Relaxed crystal structures

FeTa2S6 (Cm), relaxed in r2SCAN:
{"group": "Cm", "cell": {"a": 5.611, "b": 9.717, "c": 6.647, "beta": 106.2}, "sites": [["Fe", "2a", 0, 0, 0], ["Ta", "4b", -0.0001, 0.3334, 0.0002], ["S", "2a", 0.6062, 0, 0.7644], ["S", "2a", 0.7615, 0, 0.2351], ["S", "4b", 0.0801, 0.1582, 0.7647], ["S", "4b", 0.2359, 0.1581, 0.2357]]}

FeTa2S6 (P-31m), relaxed in r2SCAN:
{"group": "P-31m", "cell": {"a": 6.033, "c": 5.519}, "sites": [["Fe", "1a", 0, 0, 0], ["Ta", "2d", "1/3", "2/3", 0.5], ["S", "6k", 0.3408, 0, 0.246]]}

FeTa2S6 (P1), relaxed in r2SCAN+U:
{"group": "P1", "cell": {"a": 5.865, "b": 5.873, "c": 6.64, "alpha": 73.85, "beta": 82.25, "gamma": 60.08}, "sites": [["Fe", "1a", 0, 0, 0], ["Ta", "1a", 0.3628, 0.3381, 0.9692], ["Ta", "1a", 0.6916, 0.6628, 0.0268], ["S", "1a", 0.0171, 0.7338, 0.7575], ["S", "1a", 0.0371, 0.5654, 0.2395], ["S", "1a", 0.3662, 0.928, 0.2385], ["S", "1a", 0.3705, 0.0729, 0.7574], ["S", "1a", 0.6741, 0.2681, 0.2399], ["S", "1a", 0.6787, 0.4335, 0.7582]]}

CrTa2S6 (C2/m), relaxed in r2SCAN:
{"group": "C2/m", "cell": {"a": 15.838, "b": 3.406, "c": 7.413, "beta": 109.8}, "sites": [["Cr", "2a", 0, 0, 0], ["Ta", "4i", 0.3425, 0, 0.6747], ["S", "4i", 0.161, 0, 0.0904], ["S", "4i", 0.1711, 0, 0.575], ["S", "4i", 0.5008, 0, 0.7702]]}

CrTa2S6 (P-31m), relaxed in r2SCAN:
{"group": "P-31m", "cell": {"a": 6.028, "c": 5.505}, "sites": [["Cr", "1a", 0, 0, 0], ["Ta", "2d", "1/3", "2/3", 0.5], ["S", "6k", 0.3402, 0, 0.2445]]}

MnTa4S8 (P63/mmc), relaxed in r2SCAN:
{"group": "P6_3/mmc", "cell": {"a": 6.678, "c": 12.568}, "sites": [["Mn", "2a", 0, 0, 0], ["Ta", "2b", 0, 0, 0.25], ["Ta", "6h", 0.4933, 0.9866, 0.25], ["S", "4f", "1/3", "2/3", 0.1228], ["S", "12k", 0.1685, 0.337, 0.6272]]}
